Relaxed surfaces of La3TaO7 (Cmcm)

Miller indices refer to the conventional cell with roughly a = 11.2 Å, b = 7.6 Å, c = 7.8 Å. A slab's termination, or an adsorbate's site, needn't be the most stable one. Unless it was free, the lattice is the bulk crystal's, which may come from another functional.

A (001) slab (12 La, 28 O and 4 Ta atoms), relaxed in r2SCAN with the first 22 atoms held:
44
Lattice="6.7611 0 0 -2.5126 6.2769 0 0 0 29.5083" pbc="T T F"
O 4.062 3.52 11.709
O 1.758 5.08 11.709
La 0 0 11.966
Ta 2.124 3.138 11.966
O 2.49 1.197 12.222
O 0.186 2.757 12.222
O 5.45 0.662 13.91
La 5.086 2.98 13.91
O 2.39 3.531 13.91
O -1.411 5.306 13.91
La 0.877 5.83 13.91
O 2.49 1.197 15.598
O 0.186 2.757 15.598
La 0 0 15.855
Ta 2.124 3.138 15.855
O 4.062 3.52 16.111
O 1.758 5.08 16.111
La 3.372 0.447 17.799
O 5.659 0.971 17.799
O 1.859 2.746 17.799
La -0.838 3.296 17.799
O -1.202 5.615 17.799
O 2.567 1.344 7.831
O 0.294 2.882 7.831
Ta 2.122 3.135 8.224
La 4.111 6.073 8.159
O 4.074 3.715 8.271
O 1.935 5.163 8.271
La 3.358 0.352 9.882
La -0.921 3.249 9.882
O 5.665 0.916 9.952
O 1.859 2.746 10.038
O -1.255 5.6 9.952
O 4.035 3.384 19.429
O 1.642 5.004 19.429
La 0.097 0.143 19.832
Ta 2.088 3.085 19.779
O 2.432 1.133 20.035
O 0.148 2.679 20.035
La 4.88 3.04 21.532
La 1.009 5.66 21.532
O 5.267 0.799 21.579
O 2.435 3.597 21.62
O -1.216 5.186 21.579

A (101) slab (36 La, 84 O and 12 Ta atoms), relaxed in r2SCAN with the first 42 atoms held:
132
Lattice="7.5796 0 0 0 13.6345 0 0 0 34.8048" pbc="T T F"
O 6.177 0.835 14.801
O 5.192 7.652 14.801
O 0.186 4.35 15.039
O 3.603 11.167 15.039
O 1.402 1.127 15.223
O 2.387 7.945 15.223
La 2.26 3.459 15.658
La 1.53 10.276 15.658
La 0 6.656 15.805
Ta 3.79 6.656 15.805
Ta 0 13.473 15.805
La 3.79 13.473 15.805
La 6.05 3.035 15.952
La 5.319 9.852 15.952
O 5.192 5.367 16.388
O 6.177 12.184 16.388
O 3.976 2.144 16.571
O 7.393 8.961 16.571
O 2.387 5.659 16.81
O 1.402 12.477 16.81
O 7.106 0.948 17.402
O 4.264 7.765 17.402
O 1.402 3.053 17.995
O 2.387 9.87 17.995
O 7.393 6.568 18.233
O 3.976 13.386 18.233
O 6.177 3.346 18.417
O 5.192 10.163 18.417
La 5.319 5.677 18.852
La 6.05 12.495 18.852
Ta 0 2.057 18.999
La 3.79 2.057 18.999
La 0 8.874 18.999
Ta 3.79 8.874 18.999
La 1.53 5.254 19.147
La 2.26 12.071 19.147
O 1.402 0.768 19.582
O 2.387 7.585 19.582
O 3.603 4.363 19.765
O 0.186 11.18 19.765
O 6.177 1.061 20.004
O 5.192 7.878 20.004
O 3.691 0.445 8.26
O 5.265 3.122 8.56
O 1.406 10.073 8.623
O 0.009 13.625 8.743
O 2.332 3.249 8.789
O 6.04 9.967 8.843
O 3.689 6.781 8.872
O 7.089 7.284 9
Ta 3.749 2.065 9.283
La 1.998 12.674 9.259
La 1.619 5.836 9.397
Ta 0.033 9.074 9.442
La 3.611 9.084 9.418
La 5.664 12.536 9.35
La 7.482 2.213 9.483
La 5.338 5.301 9.482
O 3.759 11.392 10.128
O 5.367 1.044 10.214
O 7.424 4.531 10.194
O 1.606 8.047 10.393
O 2.447 1.106 10.527
O 4.163 3.343 11.007
O 7.223 9.699 11.233
O 1.325 12.209 11.584
O 2.267 5.438 11.65
O 4.025 8.957 11.736
O 6.101 12.299 11.829
O 7.421 2.15 11.867
O 5.106 5.789 11.88
La 5.301 1.282 12.49
Ta 3.793 4.418 12.55
La 0.118 4.421 12.612
La 5.977 7.999 12.594
Ta 7.549 11.197 12.591
La 3.774 11.265 12.571
La 1.544 0.795 12.739
La 2.247 7.678 12.74
O 2.361 3.179 13.206
O 1.488 10.01 13.222
O 0.183 6.759 13.382
O 3.617 13.541 13.384
O 5.171 3.487 13.604
O 6.191 10.212 13.667
O 3.34 5.587 14.189
O 0.394 12.364 14.162
O 0.45 3.126 20.616
O 3.396 9.983 20.643
O 5.179 12.135 21.138
O 6.199 5.226 21.201
O 3.607 1.954 21.423
O 0.173 8.806 21.421
O 1.429 5.534 21.599
O 2.301 12.337 21.583
La 1.543 1.035 22.065
La 2.246 7.918 22.065
La 5.392 0.713 22.211
La 3.672 4.292 22.192
La 0.016 11.082 22.234
Ta 3.82 11.15 22.213
Ta 7.576 4.295 22.255
La 6.068 7.43 22.315
O 6.264 2.923 22.925
O 3.948 6.562 22.938
O 5.268 10.048 22.975
O 7.344 13.39 23.069
O 1.523 3.275 23.155
O 2.465 10.138 23.221
O 4.146 12.648 23.571
O 7.206 5.37 23.797
O 1.342 7.607 24.278
O 2.184 0.666 24.412
O 3.945 4.182 24.611
O 6.002 7.668 24.591
O 0.031 10.956 24.677
La 6.031 3.412 25.323
La 3.888 6.5 25.322
La 2.171 2.877 25.408
La 0.179 13.263 25.387
Ta 3.757 13.273 25.363
Ta 0.04 6.648 25.522
La 1.792 9.673 25.546
La 5.705 9.811 25.454
O 4.28 1.429 25.804
O 0.1 1.931 25.933
O 1.458 5.464 26.015
O 5.329 12.38 25.962
O 3.78 8.723 26.062
O 6.104 5.591 26.245
O 2.384 12.274 26.182
O 0.099 8.267 26.545
